Relaxed structures: Fm-3m KF(100) on R-3m RbYS2(11-20)

11 cells of KF(100) on 3 of RbYS2(11-20), with [01-2] along [4-40-1]; the film is strained by +4.7% and −0.1% in the plane and −0.6% along its normal. The learned potential PET-MAD placed the film on the substrate, for up to three pairs of terminations. DFT then relaxed up to 6 Å on each side of the interface, with the rest of the substrate held and the rest of the film rigid, and the same atoms of each slab alone.

The interface (77 F, 77 K, 27 Rb, 54 S and 27 Y atoms), relaxed in r2SCAN+rVV10:
262
Lattice="9.3473 7.6166 0 -11.6841 7.6166 0 0 0 50.4" pbc="T T F"
Rb 0.001 0.002 7.613
Rb -4.673 7.618 7.613
Rb 2.337 7.618 7.613
S 2.516 2.405 7.893
S -7.185 5.217 7.894
S -0.175 5.217 7.894
S -2.158 10.022 7.893
S 4.853 10.022 7.893
S -4.848 12.834 7.894
Y -2.335 3.812 8.307
Y 4.675 3.812 8.307
Y 0.002 11.429 8.307
Y -5.841 3.811 9.812
Y 1.169 3.811 9.812
Y -3.504 11.427 9.812
Rb -8.177 7.618 9.859
Rb -1.167 7.618 9.859
Rb 5.843 7.618 9.859
S -1.116 2.254 9.996
S -3.556 5.367 9.996
S 3.454 5.367 9.996
S -5.79 9.87 9.996
S 1.221 9.87 9.996
S -1.219 12.984 9.996
S 2.347 2.359 11.968
Y -2.336 3.81 12.049
Y 4.674 3.81 12.049
S -7.018 5.258 11.969
S -0.008 5.258 11.969
Rb -11.681 7.616 12.005
Rb -4.67 7.616 12.005
Rb 2.34 7.616 12.005
S -2.327 9.976 11.968
S 4.684 9.976 11.968
Y 0.001 11.426 12.049
S -4.681 12.875 11.969
S -1.168 2.332 14.006
Y -5.842 3.808 14.006
Y 1.168 3.808 14.006
S -3.505 5.285 14.006
S 3.505 5.285 14.006
Rb -8.179 7.617 14.006
Rb -1.168 7.617 14.006
Rb 5.842 7.617 14.006
S -5.842 9.949 14.006
S 1.168 9.949 14.006
Y -3.505 11.425 14.006
S -1.168 12.901 14.006
Rb 0 0 16.029
S 2.337 2.332 16.029
Y -2.337 3.808 16.029
Y 4.674 3.808 16.029
S -7.011 5.285 16.029
S 0 5.285 16.029
Rb -4.674 7.617 16.029
Rb 2.337 7.617 16.029
S -2.337 9.949 16.029
S 4.674 9.949 16.029
Y 0 11.425 16.029
S -4.674 12.901 16.029
S -1.168 2.332 18.053
Y -5.842 3.808 18.053
Y 1.168 3.808 18.053
S -3.505 5.285 18.053
S 3.505 5.285 18.053
Rb -8.179 7.617 18.053
Rb -1.168 7.617 18.053
Rb 5.842 7.617 18.053
S -5.842 9.949 18.053
S 1.168 9.949 18.053
Y -3.505 11.425 18.053
S -1.168 12.901 18.053
Y -2.328 3.81 20.018
S -7.021 5.273 20.026
S 4.683 9.957 20.026
Y -0.01 11.421 20.018
Rb -2.336 15.231 20.013
S 2.327 2.369 20.076
Y 4.673 3.807 20.095
S -0.008 5.26 20.098
Rb -4.663 7.628 20.084
Rb 2.327 7.6 20.088
S -2.329 9.969 20.095
S -4.665 12.862 20.077
Rb 5.806 7.563 21.966
Rb -8.147 7.662 21.963
S -1.134 2.207 22.058
S -3.509 5.272 22.084
S 1.169 9.954 22.082
Y 3.504 11.422 22.09
S -1.204 13.018 22.063
Y 1.172 3.803 22.237
S 3.462 5.297 22.163
Rb -1.172 7.612 22.184
S -5.797 9.926 22.153
Y -3.508 11.422 22.235
Y -2.367 3.627 23.858
Y 0.029 11.59 23.861
S -7.006 5.39 23.951
S 4.659 9.837 23.958
S 2.433 2.233 24.056
Y -7.008 11.41 24.132
S -4.769 12.984 24.057
S -0.218 5.199 24.173
Rb -4.573 7.535 24.173
Rb 2.218 7.694 24.176
S -2.124 10.024 24.174
Rb -2.335 15.231 24.22
F 4.063 5.101 25.894
F -6.377 10.078 25.872
F -2.401 3.028 25.96
K 5.431 7.544 25.987
K -7.76 7.649 26.013
F 0.086 12.155 25.977
K 3.471 11.409 26.413
F -4.536 6.325 26.835
F 2.154 8.879 26.829
K 2.584 3.117 26.981
K 1.084 6.463 27.006
K -3.464 8.735 27.011
K -4.945 12.083 26.984
K -2.049 5.286 27.079
F 7.638 7.07 27.149
F -9.989 8.119 27.14
K -0.33 9.899 27.074
K -1.809 13.392 27.146
K -0.543 1.791 27.163
F -1.192 7.593 27.337
F 0.334 4.126 27.468
F -2.698 11.067 27.469
K -4.821 6.216 29.497
K 2.453 8.97 29.495
F 3.49 11.401 29.5
F 2.947 3.095 29.647
F -5.313 12.089 29.65
F -0.809 1.725 29.743
K -3.349 2.723 29.71
F -2.292 5.13 29.713
K 3.916 5.552 29.724
F 1.422 6.538 29.678
K 7.492 6.919 29.705
F -7.344 7.253 29.683
F 4.977 7.932 29.689
K -9.856 8.264 29.702
F -3.79 8.649 29.681
K -6.282 9.633 29.727
F -0.077 10.052 29.714
K 0.98 12.459 29.707
F -1.555 13.46 29.737
K -1.184 7.593 29.806
K 0.287 4.143 29.865
K -2.652 11.044 29.865
K -0.758 1.706 32.337
F -3.308 2.745 32.337
K 2.853 3.091 32.337
F 0.304 4.13 32.337
K -2.245 5.168 32.337
F 3.915 5.514 32.337
F -4.795 6.207 32.337
K 1.366 6.553 32.337
F 7.527 6.899 32.337
K -7.344 7.246 32.337
F -1.183 7.592 32.337
K 4.977 7.938 32.337
F -9.893 8.284 32.337
K -3.733 8.63 32.337
F 2.428 8.977 32.337
F -6.282 9.669 32.337
K -0.121 10.015 32.337
F -2.67 11.054 32.337
K 3.49 11.4 32.337
K -5.22 12.092 32.337
F 0.941 12.439 32.337
K -1.608 13.477 32.337
F -0.758 1.706 34.959
K -3.308 2.745 34.959
F 2.853 3.091 34.959
K 0.304 4.13 34.959
F -2.245 5.168 34.959
K 3.915 5.514 34.959
K -4.795 6.207 34.959
F 1.366 6.553 34.959
K 7.527 6.899 34.959
F -7.344 7.246 34.959
K -1.183 7.592 34.959
F 4.977 7.938 34.959
K -9.893 8.284 34.959
F -3.733 8.63 34.959
K 2.428 8.977 34.959
K -6.282 9.669 34.959
F -0.121 10.015 34.959
K -2.67 11.054 34.959
F 3.49 11.4 34.959
F -5.22 12.092 34.959
K 0.941 12.439 34.959
F -1.608 13.477 34.959
K -0.758 1.706 37.582
F -3.308 2.745 37.582
K 2.853 3.091 37.582
F 0.304 4.13 37.582
K -2.245 5.168 37.582
F 3.915 5.514 37.582
F -4.795 6.207 37.582
K 1.366 6.553 37.582
F 7.527 6.899 37.582
K -7.344 7.246 37.582
F -1.183 7.592 37.582
K 4.977 7.938 37.582
F -9.893 8.284 37.582
K -3.733 8.63 37.582
F 2.428 8.977 37.582
F -6.282 9.669 37.582
K -0.121 10.015 37.582
F -2.67 11.054 37.582
K 3.49 11.4 37.582
K -5.22 12.092 37.582
F 0.941 12.439 37.582
K -1.608 13.477 37.582
F -0.762 1.712 40.221
K -3.298 2.752 40.208
F 2.849 3.097 40.221
K 0.313 4.137 40.208
F -2.249 5.174 40.221
K 3.925 5.522 40.208
K -4.785 6.214 40.208
F 1.362 6.559 40.221
K 7.536 6.907 40.208
F -7.348 7.251 40.221
K -1.174 7.599 40.208
F 4.974 7.944 40.221
K -9.884 8.292 40.208
F -3.736 8.636 40.221
K 2.438 8.984 40.208
K -6.272 9.676 40.208
F -0.125 10.021 40.221
K -2.661 11.061 40.208
F 3.487 11.406 40.221
F -5.223 12.098 40.221
K 0.951 12.446 40.208
F -1.612 13.483 40.221
K -0.758 1.706 42.834
F -3.31 2.744 42.813
K 2.853 3.091 42.834
F 0.302 4.129 42.813
K -2.246 5.168 42.834
F 3.913 5.514 42.813
F -4.797 6.206 42.813
K 1.366 6.553 42.834
F 7.525 6.899 42.813
K -7.344 7.246 42.834
F -1.185 7.591 42.813
K 4.977 7.938 42.834
F -9.895 8.284 42.813
K -3.733 8.63 42.834
F 2.426 8.976 42.813
F -6.284 9.668 42.813
K -0.121 10.015 42.834
F -2.672 11.053 42.813
K 3.49 11.4 42.834
K -5.22 12.093 42.834
F 0.939 12.438 42.813
K -1.608 13.477 42.834

The strained slab of Fm-3m KF(100) alone (77 F and 77 K atoms), relaxed in r2SCAN+rVV10:
154
Lattice="9.3473 7.6166 0 -11.6841 7.6166 0 0 0 28.8" pbc="T T F"
K -0.751 1.692 6.526
F -3.301 2.731 6.544
K 2.86 3.077 6.526
F 0.31 4.116 6.544
K -2.238 5.154 6.526
F 3.922 5.501 6.544
F -4.788 6.193 6.544
K 1.373 6.539 6.526
F 7.533 6.886 6.544
K -7.337 7.232 6.526
F -1.177 7.578 6.544
K 4.985 7.924 6.526
F -9.887 8.27 6.544
K -3.725 8.617 6.526
F 2.435 8.963 6.544
F -6.275 9.655 6.544
K -0.114 10.001 6.526
F -2.664 11.04 6.544
K 3.498 11.386 6.526
K -5.212 12.079 6.526
F 0.948 12.425 6.544
K -1.601 13.463 6.526
F -0.752 1.693 9.145
F 2.859 3.077 9.145
F -2.24 5.155 9.145
F 1.372 6.54 9.145
F -7.338 7.232 9.145
F 4.983 7.924 9.145
F -3.727 8.617 9.145
F -0.115 10.002 9.145
F 3.496 11.387 9.145
F -5.214 12.079 9.145
F -1.602 13.464 9.145
K -3.3 2.731 9.155
K 0.311 4.116 9.155
K 3.923 5.5 9.155
K -4.787 6.193 9.155
K 7.534 6.885 9.155
K -1.176 7.578 9.155
K -9.886 8.27 9.155
K 2.436 8.963 9.155
K -6.274 9.655 9.155
K -2.663 11.04 9.155
K 0.949 12.425 9.155
K -0.751 1.692 11.777
F -3.3 2.731 11.777
K 2.861 3.077 11.777
F 0.311 4.115 11.777
K -2.238 5.154 11.777
F 3.923 5.5 11.777
F -4.787 6.193 11.777
K 1.374 6.539 11.777
F 7.534 6.885 11.777
K -7.336 7.231 11.777
F -1.175 7.577 11.777
K 4.985 7.924 11.777
F -9.886 8.27 11.777
K -3.725 8.616 11.777
F 2.436 8.962 11.777
F -6.274 9.655 11.777
K -0.113 10.001 11.777
F -2.663 11.04 11.777
K 3.498 11.386 11.777
K -5.212 12.078 11.777
F 0.949 12.424 11.777
K -1.6 13.463 11.777
F -0.751 1.692 14.4
K -3.3 2.731 14.4
F 2.861 3.077 14.4
K 0.311 4.115 14.4
F -2.238 5.154 14.4
K 3.923 5.5 14.4
K -4.787 6.193 14.4
F 1.374 6.539 14.4
K 7.534 6.885 14.4
F -7.336 7.231 14.4
K -1.175 7.577 14.4
F 4.985 7.924 14.4
K -9.886 8.27 14.4
F -3.725 8.616 14.4
K 2.436 8.962 14.4
K -6.274 9.655 14.4
F -0.113 10.001 14.4
K -2.663 11.04 14.4
F 3.498 11.386 14.4
F -5.212 12.078 14.4
K 0.949 12.424 14.4
F -1.6 13.463 14.4
K -0.751 1.692 17.023
F -3.3 2.731 17.023
K 2.861 3.077 17.023
F 0.311 4.115 17.023
K -2.238 5.154 17.023
F 3.923 5.5 17.023
F -4.787 6.193 17.023
K 1.374 6.539 17.023
F 7.534 6.885 17.023
K -7.336 7.231 17.023
F -1.175 7.577 17.023
K 4.985 7.924 17.023
F -9.886 8.27 17.023
K -3.725 8.616 17.023
F 2.436 8.962 17.023
F -6.274 9.655 17.023
K -0.113 10.001 17.023
F -2.663 11.04 17.023
K 3.498 11.386 17.023
K -5.212 12.078 17.023
F 0.949 12.424 17.023
K -1.6 13.463 17.023
K -3.29 2.738 19.649
K 0.321 4.123 19.649
K 3.933 5.508 19.649
K -4.777 6.2 19.649
K 7.544 6.892 19.649
K -1.166 7.585 19.649
K -9.876 8.277 19.649
K 2.445 8.97 19.649
K -6.264 9.662 19.649
K -2.653 11.047 19.649
K 0.958 12.432 19.649
F -0.754 1.698 19.662
F 2.857 3.083 19.662
F -2.241 5.16 19.662
F 1.37 6.545 19.662
F -7.34 7.237 19.662
F 4.981 7.929 19.662
F -3.729 8.622 19.662
F -0.117 10.007 19.662
F 3.494 11.392 19.662
F -5.215 12.084 19.662
F -1.604 13.469 19.662
K -0.751 1.692 22.274
F -3.302 2.73 22.254
K 2.861 3.077 22.274
F 0.31 4.115 22.254
K -2.238 5.154 22.274
F 3.921 5.499 22.254
F -4.789 6.192 22.254
K 1.374 6.539 22.274
F 7.532 6.884 22.254
K -7.336 7.231 22.274
F -1.177 7.577 22.254
K 4.985 7.924 22.274
F -9.887 8.269 22.254
K -3.725 8.616 22.274
F 2.434 8.962 22.254
F -6.276 9.654 22.254
K -0.113 10.001 22.274
F -2.664 11.039 22.254
K 3.498 11.386 22.274
K -5.212 12.078 22.274
F 0.947 12.424 22.254
K -1.6 13.463 22.274
